Relaxed crystal structures

HfVN3 (P63/mmc), relaxed in r2SCAN:
{"group": "P6_3/mmc", "cell": {"a": 3.286, "c": 12.021}, "sites": [["Hf", "2a", 0, 0, 0], ["V", "2c", "1/3", "2/3", 0.25], ["N", "2b", 0, 0, 0.25], ["N", "4f", "1/3", "2/3", 0.0893]]}

HfVN3 (C2/c), relaxed in r2SCAN:
{"group": "C2/c", "cell": {"a": 10.257, "b": 8.618, "c": 5.547, "beta": 106.38}, "sites": [["Hf", "4e", 0, 0.9092, 0.25], ["Hf", "4e", 0, 0.3215, 0.25], ["V", "8f", 0.293, 0.0937, 0.2414], ["N", "8f", 0.1084, 0.1113, 0.1453], ["N", "8f", 0.3712, 0.2583, 0.3774], ["N", "8f", 0.3704, 0.0435, 0.9905]]}

ThVN3 (C2/c), relaxed in r2SCAN:
{"group": "C2/c", "cell": {"a": 10.235, "b": 9.798, "c": 6.096, "beta": 107.38}, "sites": [["Th", "4e", 0, 0.9042, 0.25], ["Th", "4e", 0, 0.3229, 0.25], ["V", "8f", 0.2917, 0.0903, 0.2397], ["N", "8f", 0.1106, 0.1138, 0.1493], ["N", "8f", 0.3721, 0.2371, 0.3648], ["N", "8f", 0.3463, 0.0263, -0.0145]]}

Hf3V4N8 (P63/mmc), relaxed in r2SCAN:
{"group": "P6_3/mmc", "cell": {"a": 5.889, "c": 10.216}, "sites": [["Hf", "6g", 0.5, 0, 0], ["V", "2c", "1/3", "2/3", 0.25], ["V", "6h", 0.838, 0.676, 0.25], ["N", "12k", 0.1681, 0.3362, 0.1314], ["N", "4f", "2/3", "1/3", 0.1296]]}

Ta3V5N10 (Cmcm), relaxed in r2SCAN:
{"group": "Cmcm", "cell": {"a": 14.516, "b": 4.91, "c": 9.982}, "sites": [["Ta", "4a", 0, 0, 0], ["Ta", "8e", 0.1976, 0, 0], ["V", "4c", 0, 0.6507, 0.25], ["V", "8g", 0.1972, 0.6606, 0.25], ["V", "8g", 0.401, 0.6732, 0.25], ["N", "8f", 0, 0.3246, 0.1317], ["N", "16h", 0.2021, 0.3316, 0.1271], ["N", "16h", 0.4007, 0.3332, 0.1267]]}

LaVN2 (I-42d), relaxed in r2SCAN:
{"group": "I-42d", "cell": {"a": 5.715, "c": 6.946}, "sites": [["V", "4a", 0, 0, 0], ["La", "4b", 0, 0, 0.5], ["N", "8d", 0.1627, 0.25, 0.125]]}

CsVN2 (Immm), relaxed in r2SCAN:
{"group": "Immm", "cell": {"a": 6.434, "b": 11.133, "c": 5.106}, "sites": [["Cs", "4g", 0, 0.3222, 0], ["V", "4i", 0, 0, 0.2495], ["N", "4e", 0.1981, 0, 0], ["N", "4h", 0, 0.1154, 0.5]]}

CsVN2 (C2/c), relaxed in r2SCAN:
{"group": "C2/c", "cell": {"a": 6.852, "b": 11.088, "c": 5.114, "beta": 110.3}, "sites": [["Cs", "4e", 0, 0.3446, 0.25], ["V", "4e", 0, 0.9959, 0.25], ["N", "8f", 0.1428, 0.0801, 0.0763]]}
